Relaxed crystal structures

SiS2 (I-42d), relaxed in r2SCAN+D4:
{"group": "I-42d", "cell": {"a": 5.476, "c": 8.712}, "sites": [["Si", "4a", 0, 0, 0], ["S", "8d", 0.2233, 0.25, 0.125]]}

SiO2 (I-42d), relaxed in r2SCAN+D4:
{"group": "I-42d", "cell": {"a": 4.887, "c": 7.299}, "sites": [["Si", "4a", 0, 0, 0], ["O", "8d", 0.1072, 0.25, 0.125]]}

SiO2 (P42/mnm), relaxed in r2SCAN+D4:
{"group": "P4_2/mnm", "cell": {"a": 4.175, "c": 2.666}, "sites": [["Si", "2a", 0, 0, 0], ["O", "4f", 0.3058, 0.3058, 0]]}

SiPCl (P3m1), relaxed in r2SCAN+D4:
{"group": "P3m1", "cell": {"a": 3.536, "c": 6.286}, "sites": [["Si", "1a", 0, 0, 0], ["P", "1b", "1/3", "2/3", 0.8465], ["Cl", "1a", 0, 0, 0.3251]]}

SiAsBr (P3m1), relaxed in r2SCAN+D4:
{"group": "P3m1", "cell": {"a": 3.705, "c": 6.582}, "sites": [["Si", "1a", 0, 0, 0], ["As", "1b", "1/3", "2/3", 0.8411], ["Br", "1a", 0, 0, 0.3358]]}

Si2AsPCl2 (Pm), relaxed in r2SCAN+D4:
{"group": "Pm", "cell": {"a": 6.239, "b": 3.601, "c": 6.337, "beta": 90}, "sites": [["Si", "1a", 0, 0, 0], ["Si", "1b", 0.4918, 0.5, 0.0006], ["P", "1a", 0.3286, 0, 0.8528], ["As", "1b", 0.8297, 0.5, 0.8298], ["Cl", "1a", 0.9952, 0, 0.3229], ["Cl", "1b", 0.496, 0.5, 0.3236]]}

SiPCl (Pmn21), relaxed in r2SCAN+D4:
{"group": "Pmn2_1", "cell": {"a": 3.512, "b": 6.627, "c": 5.9}, "sites": [["Si", "2a", 0, 0.0802, 0], ["P", "2a", 0, 0.104, 0.3838], ["Cl", "2a", 0, 0.3775, 0.9021]]}

SiPCl (Pca21), relaxed in r2SCAN+D4:
{"group": "Pca2_1", "cell": {"a": 6.247, "b": 7.489, "c": 5.909}, "sites": [["Si", "4a", 0.4138, 0.1164, 0], ["P", "4a", 0.4268, 0.1344, 0.3817], ["Cl", "4a", 0.5487, 0.3536, 0.8962]]}

SiPBr (Pmn21), relaxed in r2SCAN+D4:
{"group": "Pmn2_1", "cell": {"a": 3.549, "b": 7.046, "c": 5.938}, "sites": [["Si", "2a", 0, 0.0744, 0], ["P", "2a", 0, 0.0971, 0.3822], ["Br", "2a", 0, 0.3773, 0.8979]]}
